Relaxed structures: In0.4375Ga0.5625As/In0.4375Al0.375Ga0.1875As on In0.9375Al0.0625P(001)

Each layer is strained to the substrate's lattice, and an alloy is one quasirandom cell.

Bulk In0.4375Ga0.5625As, strained in its (001) plane (16 As, 9 Ga and 7 In atoms), relaxed in r2SCAN+rVV10:
32
Lattice="8.2859 0 0 0 8.2859 0 0 0 11.6445" pbc="T T T"
Ga 4.181 4.175 0.792
In 8.248 4.181 0.775
Ga 4.183 8.246 0.799
In 8.252 8.246 0.775
As 2.173 4.249 2.183
As 2.163 8.179 2.208
As 6.11 4.141 2.297
As 6.128 8.285 2.32
In 2.119 2.086 3.664
Ga 6.159 2.086 3.68
Ga 2.125 6.198 3.653
Ga 6.166 6.198 3.666
As 0.002 6.13 4.96
As 8.179 2.166 5.069
As 4.145 6.213 5.092
As 4.245 2.067 5.201
Ga 4.171 4.176 6.499
Ga 8.244 4.184 6.479
Ga 4.18 8.248 6.507
In 8.25 8.255 6.499
As 2.074 4.144 7.802
As 2.18 0.003 7.892
As 6.196 4.25 7.919
As 6.105 8.185 8.008
In 2.138 2.096 9.435
In 6.156 2.095 9.441
In 2.13 6.192 9.43
Ga 6.157 6.198 9.434
As 8.181 6.213 10.794
As 0.006 2.071 10.913
As 4.25 6.198 11.004
As 4.147 2.078 11.123

A superlattice of the two layers (11 Al, 48 As, 18 Ga and 19 In atoms), relaxed in r2SCAN:
96
Lattice="8.2859 0 0 0 8.2859 0 0 0 34.9409" pbc="T T T"
Ga 4.179 4.172 0.719
In 8.249 4.176 0.707
Ga 4.181 8.254 0.737
In 8.253 8.254 0.708
As 2.173 4.226 2.125
As 6.11 4.158 2.238
As 2.161 8.205 2.152
As 6.128 8.277 2.263
In 2.116 2.088 3.638
Ga 6.158 2.091 3.625
Ga 2.125 6.199 3.584
Ga 6.166 6.202 3.628
As 0.008 6.135 4.92
As 8.171 2.168 5.036
As 4.139 6.216 5.051
As 4.249 2.071 5.166
Ga 8.243 4.19 6.449
Ga 4.168 4.18 6.473
Ga 4.178 8.25 6.481
In 8.252 8.257 6.474
As 2.072 4.147 7.785
As 2.18 0.005 7.877
As 6.195 4.253 7.901
As 6.106 8.186 7.99
In 2.14 2.1 9.428
In 6.16 2.098 9.433
In 2.128 6.194 9.423
Ga 6.158 6.199 9.425
As 8.18 6.213 10.798
As 0.01 2.073 10.917
As 4.251 6.198 11.003
As 4.148 2.082 11.124
In 8.25 4.182 12.434
Ga 4.184 8.247 12.45
In 8.253 8.246 12.429
Ga 4.182 4.177 12.45
As 2.175 4.258 13.854
As 2.167 8.171 13.868
As 6.126 0.003 13.979
As 6.112 4.139 13.966
In 2.121 2.08 15.316
Ga 2.13 6.205 15.345
Ga 6.163 6.205 15.332
Ga 6.155 2.081 15.365
As 8.273 6.13 16.646
As 8.195 2.155 16.74
As 4.165 6.216 16.798
As 4.224 2.063 16.893
Al 8.246 4.17 18.147
Al 4.178 4.165 18.196
Al 4.18 8.257 18.216
In 8.243 8.255 18.199
As 2.061 4.219 19.479
As 6.221 4.149 19.612
As 2.173 8.201 19.612
As 6.104 8.285 19.744
Ga 2.104 6.171 20.991
Al 6.191 6.181 21.036
In 2.101 2.107 21.055
Al 6.184 2.108 21.069
As 0.013 6.205 22.321
As 4.138 6.098 22.429
As 8.189 2.067 22.48
As 4.24 2.178 22.589
Al 4.151 4.197 23.992
In 8.275 4.196 23.995
In 4.153 8.225 23.992
In 8.277 8.219 23.993
As 2.177 4.237 25.46
As 6.105 4.252 25.476
As 2.071 8.188 25.578
As 6.216 8.18 25.595
In 2.103 2.106 27.002
In 6.18 2.109 27.004
Ga 2.103 6.174 26.994
Ga 6.184 6.176 26.997
As 8.275 6.092 28.343
As 4.156 6.204 28.439
As 0.001 2.186 28.542
As 4.138 2.071 28.638
Al 4.155 4.188 29.901
Al 8.268 4.195 29.927
Al 4.157 8.232 29.892
In 8.263 8.227 29.896
As 6.189 4.161 31.33
As 2.089 4.262 31.254
As 2.179 8.174 31.323
As 6.095 8.276 31.401
In 2.129 2.09 32.748
Al 6.159 2.087 32.747
Al 6.174 6.205 32.743
Ga 2.134 6.203 32.773
As 8.278 6.216 34.021
As 8.185 2.072 34.112
As 4.176 6.206 34.226
As 4.244 2.078 34.319
